Relaxed surfaces of KY2CuSe4 (Cmcm)

Miller indices refer to the conventional cell with roughly a = 4.1 Å, b = 13.9 Å, c = 14.2 Å. A slab's termination, or an adsorbate's site, needn't be the most stable one. Unless it was free, the lattice is the bulk crystal's, which may come from another functional.

A (001) slab (2 Cu, 2 K, 8 Se and 4 Y atoms), relaxed in r2SCAN+rVV10 with the first 6 atoms held:
16
Lattice="4.0862 0 0 2.0431 6.9396 0 0 0 27.8308" pbc="T T F"
Se 2.043 0.88 12.943
Cu 4.086 2.214 12.943
K 2.043 5.389 12.943
Se 4.086 3.698 14.888
Y 2.043 1.87 15.583
Se 0 0 16.497
Se 2.043 3.384 7.773
Y 4.086 4.981 8.682
Se 4.086 0.025 9.355
Y 2.043 1.874 10.219
Se 4.086 3.694 11.057
Y 4.086 5.082 17.447
Se 2.043 3.2 18.117
Cu 2.043 4.97 19.712
K 4.086 1.441 19.853
Se 4.086 5.961 20.18

A (130) slab (8 Cu, 8 K, 32 Se and 16 Y atoms), relaxed in r2SCAN+rVV10 with the first 26 atoms held:
64
Lattice="9.2588 0 0 0 14.2153 0 0 0 27.9422" pbc="T T F"
Se 0.067 8.717 11.825
Se 0.067 12.606 11.825
Y 6.603 8.022 12.147
Y 6.603 13.301 12.147
Se 3.849 0 12.44
Se 3.849 7.108 12.44
Y 1.094 0.914 12.733
Y 1.094 6.194 12.733
Se 7.631 1.609 13.054
Se 7.631 5.498 13.054
Se 1.836 3.554 13.388
K 5.011 3.554 13.466
Cu 5.508 10.661 13.905
Cu 8.743 3.554 14.037
K 9.241 10.661 14.476
Se 3.156 10.661 14.554
Se 6.621 8.717 14.888
Se 6.621 12.606 14.888
Y 3.898 8.022 15.209
Y 3.898 13.301 15.209
Se 1.144 0 15.502
Se 1.144 7.108 15.502
Y 7.648 0.914 15.796
Y 7.648 6.194 15.796
Se 4.926 1.609 16.117
Se 4.926 5.498 16.117
K 5.299 10.661 8.282
Cu 1.629 10.661 8.363
Se 8.53 10.661 8.379
Se 2.7 8.558 8.458
Se 2.7 12.765 8.458
Y 0.036 8.037 9.203
Y 0.036 13.286 9.203
Se 6.54 7.126 9.436
Se 6.54 14.197 9.436
Y 3.827 0.804 9.774
Y 3.827 6.303 9.774
Se 1.087 1.592 9.981
Se 4.427 3.554 9.971
Se 1.087 5.516 9.981
K 7.658 3.554 10.191
Cu 8.21 10.661 10.806
Cu 2.199 3.554 10.963
K 2.722 10.661 11.378
Se 5.868 10.661 11.484
Se 8.384 3.554 16.458
K 2.27 3.554 16.564
Cu 2.794 10.661 16.979
Cu 6.041 3.554 17.137
K 6.593 10.661 17.751
Se 3.905 8.7 17.961
Se 0.566 10.661 17.971
Se 3.905 12.623 17.961
Y 1.165 7.912 18.168
Y 1.165 13.411 18.168
Se 7.712 0.019 18.506
Se 7.712 7.089 18.506
Y 4.956 0.93 18.74
Y 4.956 6.178 18.74
Se 2.293 1.45 19.485
Se 2.293 5.658 19.485
Cu 3.364 3.554 19.579
Se 5.721 3.554 19.563
K 8.952 3.554 19.66

A (001) slab (4 Cu, 4 K, 16 Se and 8 Y atoms), relaxed in r2SCAN+rVV10:
32
Lattice="4.0862 0 0 0 13.8791 0 0 0 29.7753" pbc="T T F"
Se 0 7.859 7.644
Cu 2.043 8.93 8.047
K 2.043 5.524 8.202
Se 2.043 10.725 9.618
Se 0 3.516 9.744
Y 0 8.897 10.254
Y 2.043 1.903 10.767
Se 2.043 6.94 11.339
Se 0 13.874 11.35
Y 2.043 11.922 12.159
Y 0 5.148 12.254
Se 0 10.138 12.888
Se 2.043 3.295 13.064
Cu 0 11.698 14.748
K 2.043 8.468 14.793
Se 2.043 12.994 14.836
Se 0 6.054 14.94
K 0 1.529 14.982
Cu 2.043 4.758 15.027
Se 0 10.235 16.711
Se 2.043 3.198 16.887
Y 2.043 12.088 17.522
Y 0 4.983 17.616
Se 0 0.001 18.436
Se 2.043 6.934 18.426
Y 0 8.843 19.008
Y 2.043 1.958 19.522
Se 2.043 10.455 20.031
Se 0 3.786 20.157
K 0 12.463 21.573
Cu 0 1.99 21.728
Se 2.043 0.92 22.131

A (011) slab (6 Cu, 6 K, 24 Se and 12 Y atoms), relaxed in r2SCAN+rVV10 with the first 23 atoms held:
48
Lattice="4.0862 0 0 0 19.8671 0 0 0 31.0792" pbc="T T F"
Y 0 16.504 12.546
Cu 2.043 10.455 12.745
Se 2.043 8.026 13.042
K 0 0.984 13.22
Se 2.043 18.279 13.368
Se 0 11.386 13.699
Y 2.043 5.263 13.823
Y 0 8.806 14.835
Se 2.043 2.683 14.959
Se 0 15.657 15.29
K 2.043 13.084 15.439
Se 0 6.042 15.617
Cu 0 3.614 15.913
Y 2.043 17.431 16.112
Se 2.043 9.458 16.812
Se 0 19.392 16.812
Y 2.043 1.485 17.512
Cu 0 15.302 17.711
Se 0 12.874 18.007
K 2.043 5.832 18.185
Se 0 3.26 18.334
Se 2.043 16.234 18.665
Y 0 10.111 18.789
Se 0 2.998 8.029
Cu 0 5.423 8.06
Se 2.043 6.48 8.495
Y 0 0.573 9.304
Y 2.043 4.051 9.788
Se 0 17.767 9.894
K 0 8.275 10.331
Se 2.043 10.981 10.298
Se 2.043 1.293 10.891
Cu 2.043 18.647 10.923
Y 0 12.548 11.274
Se 2.043 14.589 11.823
Se 0 4.579 11.854
Se 0 7.482 19.922
Y 2.043 13.676 19.961
Se 2.043 0.656 20.441
Se 2.043 10.782 20.592
K 0 17.597 20.658
Y 0 2.5 20.929
Cu 2.043 8.393 21.022
Se 0 14.219 21.751
Se 2.043 4.273 21.982
Y 0 6.426 22.393
K 0 11.047 22.998
Se 2.043 7.979 23.423

A (131) slab (8 Cu, 8 K, 32 Se and 16 Y atoms), relaxed in r2SCAN+rVV10 with the first 25 atoms held:
64
Lattice="9.2588 0 0 2.705 14.5414 0 0 0 27.7913" pbc="T T F"
Se 3.849 5.658 11.587
Y 1.094 4.703 11.681
Se 1.836 1.984 11.765
K 5.011 1.968 11.842
Se 7.631 3.955 11.849
Se 9.326 11.162 12.144
Cu 8.743 1.848 12.4
Y 6.603 11.775 12.605
Se 3.849 12.606 13.084
Y 10.353 13.438 13.563
Cu 5.508 8.824 13.768
Se 7.631 14.05 14.023
Se 6.621 6.716 14.319
K 9.241 8.703 14.326
Se 3.156 8.687 14.402
Y 3.898 5.968 14.487
Se 1.144 5.013 14.581
Y 7.648 4.058 14.675
K 2.306 1.323 14.835
Se 8.39 1.339 14.759
Se 4.926 3.31 14.842
Se 6.621 10.517 15.138
Cu 6.038 1.203 15.394
Y 3.898 11.129 15.599
Se 10.403 11.961 16.078
Se 2.702 7.979 7.987
K 5.305 10.023 8.263
Cu 10.887 10.041 8.336
Se 4.428 2.845 8.434
Se 8.531 10.025 8.385
K 7.536 3.081 8.694
Se 6.584 6.402 8.656
Y 9.34 7.301 8.68
Y 3.873 5.482 8.787
Se 1.081 4.656 8.859
Se 2.712 12.066 8.877
Cu 2.501 2.821 9.679
Y 9.299 12.395 9.723
Se 6.555 13.223 10.163
Y 3.882 13.926 10.642
Cu 8.21 9.485 10.749
Se 7.697 0.178 10.97
K 2.737 9.373 11.29
Se 9.362 7.412 11.412
Se 5.867 9.342 11.404
Y 6.613 6.626 11.487
Y 7.648 12.815 16.595
Cu 2.718 8.11 16.711
Se 4.879 13.465 17.061
Se 3.912 6.063 17.311
Y 1.17 5.26 17.363
Se 7.718 4.375 17.518
K 6.634 7.953 17.487
Y 4.978 3.463 17.552
Se 5.726 0.734 17.786
Cu 3.399 0.8 17.843
Se 9.829 7.971 17.798
Se 3.917 9.759 18.057
K 8.891 0.785 18.195
Se 2.311 2.825 18.265
Y 10.445 10.658 18.569
Se 7.693 11.327 19.011
Y 4.92 11.886 19.3
Se 2.472 12.454 20.235
